Relaxed structures: Al0.4375Ga0.5625As0.3125P0.6875/AlAs0.3125P0.6875 on AlAs0.3125P0.6875(001)

Each layer is strained to the substrate's lattice, and an alloy is one quasirandom cell.

Bulk Al0.4375Ga0.5625As0.3125P0.6875, strained in its (001) plane (7 Al, 5 As, 9 Ga and 11 P atoms), relaxed in r2SCAN+rVV10:
32
Lattice="7.8164 0 0 0 7.8164 0 0 0 11.001" pbc="T T T"
Ga 0.043 3.914 0.726
Ga 3.866 3.953 0.69
Ga 3.911 7.777 0.737
Al 7.814 7.813 0.778
P 1.963 3.917 2.095
As 5.853 3.912 2.097
P 1.964 7.81 2.101
P 5.853 7.808 2.1
Ga 1.965 1.958 3.446
Al 5.856 1.906 3.48
Ga 1.957 5.86 3.456
Ga 5.861 5.904 3.483
P 0.007 1.942 4.811
P 3.906 1.942 4.814
P 0.002 5.877 4.808
P 3.907 5.875 4.812
Ga 3.945 3.912 6.129
Ga 7.78 3.919 6.136
Al 0.007 7.809 6.182
Al 3.902 7.815 6.175
As 1.961 3.914 7.534
P 5.854 3.917 7.523
P 1.96 7.803 7.527
P 5.856 7.808 7.524
Al 1.954 1.9 8.897
Al 5.861 1.955 8.861
Ga 1.994 5.906 8.936
Al 5.817 5.863 8.897
As 3.911 1.942 10.314
As 7.812 1.937 10.317
P 3.909 5.878 10.316
As 7.809 5.88 10.314

A superlattice of the two layers (33 Al, 15 As, 15 Ga and 33 P atoms), relaxed in r2SCAN:
96
Lattice="7.8164 0 0 0 7.8164 0 0 0 33.0673" pbc="T T T"
Ga 3.9 0.039 0.718
Ga 0.035 3.905 0.734
Ga 3.875 3.87 0.699
Al 0.006 0.005 0.753
P 1.961 0.011 2.094
P 5.855 0.013 2.076
P 1.963 3.899 2.095
As 5.855 3.895 2.111
Ga 1.967 5.861 3.438
Al 5.864 1.9 3.493
Ga 1.956 1.956 3.46
Ga 5.852 5.914 3.46
P 0.005 1.94 4.828
P 3.906 1.94 4.815
P 0.002 5.881 4.788
P 3.908 5.879 4.806
Ga 3.945 3.915 6.126
Ga 7.779 3.929 6.134
Al 0.007 7.803 6.182
Al 3.901 7.814 6.175
As 1.961 3.917 7.534
P 5.854 3.92 7.524
P 1.96 7.802 7.525
P 5.856 7.806 7.524
Al 1.953 1.898 8.896
Al 5.861 1.954 8.86
Ga 1.995 5.91 8.937
Al 5.817 5.863 8.898
As 3.911 1.94 10.315
As 7.81 1.933 10.317
P 3.91 5.881 10.316
As 7.809 5.884 10.313
Ga 0.045 3.915 11.719
Ga 3.862 3.956 11.687
Ga 3.916 7.774 11.746
Al 7.809 7.812 11.785
P 1.961 3.919 13.095
As 5.854 3.913 13.085
P 1.964 7.805 13.104
P 5.854 7.803 13.123
Ga 1.969 1.955 14.441
Al 5.852 1.922 14.479
Ga 1.953 5.861 14.467
Ga 5.865 5.885 14.499
P 0.007 1.96 15.798
P 3.904 1.961 15.818
P 0.006 5.857 15.84
P 3.904 5.856 15.827
Al 3.931 0.001 17.145
Al 7.793 0.015 17.152
Al 0.002 3.893 17.184
Al 3.907 3.906 17.179
P 5.857 0.012 18.517
P 1.96 3.896 18.543
P 5.858 3.896 18.535
As 1.96 0.01 18.559
Al 5.823 1.946 19.904
Al 1.955 5.816 19.922
Al 5.861 5.87 19.861
Al 1.998 1.998 19.963
P 3.928 1.951 21.337
As 7.8 1.95 21.333
As 3.927 5.865 21.334
As 7.798 5.866 21.334
Al 3.958 3.868 22.724
Al 3.912 0.039 22.753
Al 7.815 0.002 22.789
Al 7.766 3.906 22.761
P 1.963 0.006 24.13
P 5.854 0.006 24.13
As 1.962 3.903 24.13
P 5.853 3.902 24.134
Al 1.954 1.914 25.532
Al 5.862 1.957 25.486
Al 1.96 5.904 25.525
Al 5.856 5.859 25.478
P 3.925 1.955 26.855
P 7.799 1.955 26.854
P 3.925 5.862 26.854
P 7.799 5.862 26.856
Al 3.963 0 28.19
Al 7.761 0.007 28.198
Al 3.913 3.908 28.212
Al 7.812 3.901 28.221
As 1.959 0.01 29.564
P 5.856 0.009 29.603
P 1.962 3.897 29.57
P 5.855 3.899 29.581
Al 1.952 5.825 30.937
Al 5.864 5.854 30.927
Al 1.999 1.989 30.982
Al 5.817 1.963 30.97
As 0.002 1.951 32.367
P 3.906 1.956 32.375
As 0.003 5.866 32.374
As 3.905 5.862 32.369
